Relaxed structures from a DFT study of these cases:
- Ti in place of one Co atom 0.1 Å below the Co/Si-terminated CoSi(100) surface
- Ti in place of one Co atom 0.9 Å below the Co/Si-terminated CoSi(100) surface
- Ti in place of one Co atom 3.0 Å below the Co/Si-terminated CoSi(100) surface
- Ti in place of one Co atom 4.3 Å below the Co/Si-terminated CoSi(100) surface

They can include metastable forms, forms that only their symmetry keeps from distorting, and reference structures, such as a clean host or a free molecule. Many lattices were held, and may come from another functional. Learned potentials proposed many of the starting structures, and made any amorphous part.

A slab (39 Co, 40 Si and 1 Ti atoms), relaxed in rev-vdW-DF2 with the first 24 atoms held:
80
Lattice="8.833 0 0 0 8.833 0 0 0 23.3" pbc="T T F"
Co 3.776 1.568 5.5
Co 8.193 1.568 5.5
Co 3.776 5.985 5.5
Co 8.193 5.985 5.5
Si 2.903 3.722 5.555
Si 7.319 3.722 5.555
Si 2.903 8.139 5.555
Si 7.319 8.139 5.555
Si 1.514 1.514 6.374
Si 5.93 1.514 6.374
Co 0.64 3.776 6.428
Co 5.056 3.776 6.428
Si 1.514 5.93 6.374
Si 5.93 5.93 6.374
Co 0.64 8.193 6.428
Co 5.056 8.193 6.428
Co 2.848 2.848 7.708
Co 7.265 2.848 7.708
Co 2.848 7.265 7.708
Co 7.265 7.265 7.708
Si 3.722 0.695 7.763
Si 8.139 0.695 7.763
Si 3.722 5.111 7.763
Si 8.139 5.111 7.763
Co 1.577 0.632 8.633
Co 5.993 0.63 8.631
Si 0.688 2.895 8.564
Si 5.106 2.893 8.565
Co 1.574 5.047 8.634
Co 5.992 5.048 8.632
Si 0.688 7.307 8.566
Si 5.104 7.307 8.566
Co 3.779 1.554 9.918
Co 8.197 1.559 9.918
Co 3.775 5.969 9.924
Co 8.197 5.968 9.926
Si 2.905 3.711 9.971
Si 7.323 3.714 9.975
Si 2.901 8.12 9.972
Si 7.32 8.124 9.97
Si 1.513 1.509 10.781
Si 5.934 1.506 10.781
Co 0.648 3.77 10.842
Co 5.054 3.762 10.833
Si 1.51 5.914 10.797
Si 5.928 5.916 10.788
Co 0.641 8.176 10.826
Co 5.059 8.172 10.832
Co 2.846 2.839 12.119
Co 7.26 2.845 12.116
Co 2.825 7.24 12.124
Co 7.256 7.252 12.117
Si 3.726 0.668 12.171
Si 8.148 0.681 12.187
Si 3.712 5.088 12.206
Si 8.14 5.082 12.213
Co 1.583 0.648 12.989
Co 6.002 0.64 12.997
Si 0.706 2.901 13.018
Si 5.122 2.891 12.996
Co 5.982 5.064 13.016
Si 0.682 7.32 12.996
Si 5.112 7.309 13.001
Co 1.553 5.038 13.114
Co 3.755 1.54 14.278
Co 8.181 1.607 14.298
Co 3.743 6.01 14.315
Co 8.165 5.986 14.318
Si 2.921 3.688 14.472
Si 7.269 3.744 14.549
Si 2.902 8.177 14.532
Si 7.294 8.16 14.51
Co 5.078 3.776 15.117
Co 5.109 8.204 15.119
Co 0.64 8.252 15.078
Si 1.526 1.508 15.181
Si 5.905 1.583 15.168
Si 5.907 5.994 15.179
Si 1.528 6.194 15.23
Ti 0.67 3.881 15.643

A slab (39 Co, 40 Si and 1 Ti atoms), relaxed in rev-vdW-DF2 with the first 24 atoms held:
80
Lattice="8.833 0 0 0 8.833 0 0 0 23.3" pbc="T T F"
Co 3.776 1.568 5.5
Co 8.193 1.568 5.5
Co 3.776 5.985 5.5
Co 8.193 5.985 5.5
Si 2.903 3.722 5.555
Si 7.319 3.722 5.555
Si 2.903 8.139 5.555
Si 7.319 8.139 5.555
Si 1.514 1.514 6.374
Si 5.93 1.514 6.374
Co 0.64 3.776 6.428
Co 5.056 3.776 6.428
Si 1.514 5.93 6.374
Si 5.93 5.93 6.374
Co 0.64 8.193 6.428
Co 5.056 8.193 6.428
Co 2.848 2.848 7.708
Co 7.265 2.848 7.708
Co 2.848 7.265 7.708
Co 7.265 7.265 7.708
Si 3.722 0.695 7.763
Si 8.139 0.695 7.763
Si 3.722 5.111 7.763
Si 8.139 5.111 7.763
Co 1.574 0.632 8.637
Co 5.993 0.635 8.631
Si 0.69 2.892 8.568
Si 5.104 2.895 8.566
Co 1.575 5.047 8.632
Co 5.994 5.047 8.631
Si 0.689 7.31 8.564
Si 5.105 7.309 8.562
Co 3.771 1.558 9.92
Co 8.197 1.555 9.921
Co 3.776 5.971 9.917
Co 8.199 5.972 9.92
Si 2.898 3.707 9.979
Si 7.322 3.708 9.975
Si 2.902 8.131 9.974
Si 7.322 8.127 9.967
Si 1.518 1.5 10.809
Si 5.926 1.513 10.782
Co 0.65 3.744 10.842
Co 5.052 3.763 10.832
Si 1.515 5.921 10.78
Si 5.931 5.922 10.781
Co 0.642 8.19 10.846
Co 5.06 8.182 10.812
Co 7.257 2.829 12.12
Co 2.84 7.255 12.112
Co 7.259 7.258 12.114
Si 3.739 0.686 12.19
Si 8.128 0.668 12.186
Co 2.854 2.825 12.161
Si 3.731 5.098 12.186
Si 8.139 5.076 12.182
Co 5.954 0.677 13.026
Si 0.735 2.854 13.032
Si 5.097 2.883 13.012
Co 1.55 5.074 12.985
Co 6 5.065 13.008
Si 0.684 7.304 12.986
Si 5.12 7.337 12.972
Co 1.629 0.64 13.107
Co 8.089 1.547 14.295
Co 3.82 6.017 14.299
Co 8.151 5.958 14.303
Si 7.321 3.746 14.526
Si 2.902 4.005 14.539
Si 7.251 8.107 14.518
Si 2.815 7.971 14.586
Ti 3.498 1.594 14.713
Co 0.72 3.686 15.118
Co 5.092 3.774 15.09
Co 0.607 8.133 15.117
Co 5.022 8.262 15.077
Si 5.991 1.61 15.237
Si 1.428 5.948 15.218
Si 5.937 6.003 15.195
Si 1.083 1.46 15.504

A slab (39 Co, 40 Si and 1 Ti atoms), relaxed in rev-vdW-DF2 with the first 24 atoms held:
80
Lattice="8.833 0 0 0 8.833 0 0 0 23.3" pbc="T T F"
Co 3.776 1.568 5.5
Co 8.193 1.568 5.5
Co 3.776 5.985 5.5
Co 8.193 5.985 5.5
Si 2.903 3.722 5.555
Si 7.319 3.722 5.555
Si 2.903 8.139 5.555
Si 7.319 8.139 5.555
Si 1.514 1.514 6.374
Si 5.93 1.514 6.374
Co 0.64 3.776 6.428
Co 5.056 3.776 6.428
Si 1.514 5.93 6.374
Si 5.93 5.93 6.374
Co 0.64 8.193 6.428
Co 5.056 8.193 6.428
Co 2.848 2.848 7.708
Co 7.265 2.848 7.708
Co 2.848 7.265 7.708
Co 7.265 7.265 7.708
Si 3.722 0.695 7.763
Si 8.139 0.695 7.763
Si 3.722 5.111 7.763
Si 8.139 5.111 7.763
Co 5.983 0.648 8.619
Si 0.691 2.894 8.557
Si 5.102 2.891 8.565
Co 5.996 5.044 8.634
Co 1.563 5.053 8.644
Si 0.684 7.299 8.571
Si 5.102 7.307 8.56
Co 1.571 0.61 8.653
Co 3.795 1.537 9.932
Co 8.21 1.575 9.915
Co 3.774 5.966 9.918
Si 7.304 8.131 9.903
Si 2.915 3.703 9.968
Si 7.317 3.705 9.977
Co 8.195 5.981 9.987
Si 2.917 8.123 9.959
Si 1.545 1.498 10.781
Si 5.956 1.492 10.8
Co 0.673 3.725 10.829
Co 5.058 3.747 10.843
Si 1.505 5.906 10.812
Si 5.909 5.901 10.778
Co 0.559 8.169 10.921
Co 5.11 8.168 10.872
Co 2.862 2.843 12.131
Co 2.869 7.26 12.071
Si 3.753 0.697 12.195
Si 8.234 0.85 12.199
Co 7.231 2.86 12.167
Si 8.177 4.959 12.199
Si 3.73 5.086 12.212
Ti 7.291 7.312 12.339
Co 6.068 0.568 13.038
Co 1.625 0.677 13.021
Si 5.107 2.913 13.03
Co 6.003 5.125 13.025
Si 0.735 2.899 13.053
Co 1.601 5.045 13.051
Si 0.918 7.303 13.105
Si 4.919 7.329 13.083
Co 8.172 6.047 14.249
Co 3.754 1.579 14.322
Co 8.132 1.583 14.363
Co 3.674 5.969 14.381
Si 2.898 3.73 14.597
Si 7.307 3.766 14.603
Si 2.885 8.197 14.677
Si 7.277 8.236 14.945
Co 5.108 3.803 15.131
Co 0.673 8.226 15.131
Si 1.485 1.588 15.211
Si 5.882 1.592 15.22
Co 0.678 3.782 15.152
Si 5.881 6.033 15.18
Co 5.064 8.21 15.193
Si 1.458 5.984 15.265

A slab (39 Co, 40 Si and 1 Ti atoms), relaxed in rev-vdW-DF2 with the first 24 atoms held:
80
Lattice="8.833 0 0 0 8.833 0 0 0 23.3" pbc="T T F"
Co 3.776 1.568 5.5
Co 8.193 1.568 5.5
Co 3.776 5.985 5.5
Co 8.193 5.985 5.5
Si 2.903 3.722 5.555
Si 7.319 3.722 5.555
Si 2.903 8.139 5.555
Si 7.319 8.139 5.555
Si 1.514 1.514 6.374
Si 5.93 1.514 6.374
Co 0.64 3.776 6.428
Co 5.056 3.776 6.428
Si 1.514 5.93 6.374
Si 5.93 5.93 6.374
Co 0.64 8.193 6.428
Co 5.056 8.193 6.428
Co 2.848 2.848 7.708
Co 7.265 2.848 7.708
Co 2.848 7.265 7.708
Co 7.265 7.265 7.708
Si 3.722 0.695 7.763
Si 8.139 0.695 7.763
Si 3.722 5.111 7.763
Si 8.139 5.111 7.763
Si 5.115 7.268 8.487
Co 1.54 0.663 8.623
Si 0.693 2.911 8.571
Si 5.091 2.893 8.564
Co 5.987 5.021 8.618
Si 0.691 7.301 8.558
Co 5.985 0.611 8.735
Co 1.603 5.061 8.656
Co 3.783 1.53 9.944
Co 8.207 1.584 9.932
Co 8.225 5.948 9.936
Si 7.423 8.113 9.932
Si 2.892 3.723 10
Si 7.34 3.72 9.975
Co 3.817 6.066 9.96
Si 2.755 8.156 9.967
Si 1.498 1.537 10.828
Si 5.953 1.674 10.823
Si 6.002 5.816 10.784
Si 1.518 5.933 10.83
Co 0.646 3.786 10.862
Co 5.02 3.786 10.858
Co 0.629 8.192 10.892
Ti 5.041 8.199 10.911
Co 7.15 7.284 12.118
Si 8.101 0.708 12.219
Co 2.82 2.899 12.172
Co 7.264 2.91 12.184
Si 8.146 5.127 12.242
Co 2.866 7.287 12.15
Si 3.647 0.761 12.31
Si 3.741 5.148 12.26
Co 5.961 0.658 13.033
Co 1.523 0.692 13.079
Si 0.676 2.944 13.051
Si 5.089 2.94 13.065
Co 1.571 5.123 13.065
Co 5.987 5.102 13.091
Si 0.681 7.355 13.061
Si 5.08 7.32 13.243
Co 8.114 6.053 14.339
Co 3.699 1.624 14.408
Co 8.106 1.611 14.351
Co 3.68 5.999 14.428
Si 2.865 3.778 14.602
Si 7.281 3.782 14.591
Si 2.868 8.213 14.646
Si 7.276 8.219 14.641
Si 1.425 1.635 15.24
Co 0.645 3.842 15.154
Co 5.071 3.825 15.179
Si 1.427 6.056 15.237
Co 0.651 8.255 15.166
Si 5.87 1.638 15.258
Si 5.87 6.025 15.306
Co 5.077 8.267 15.256
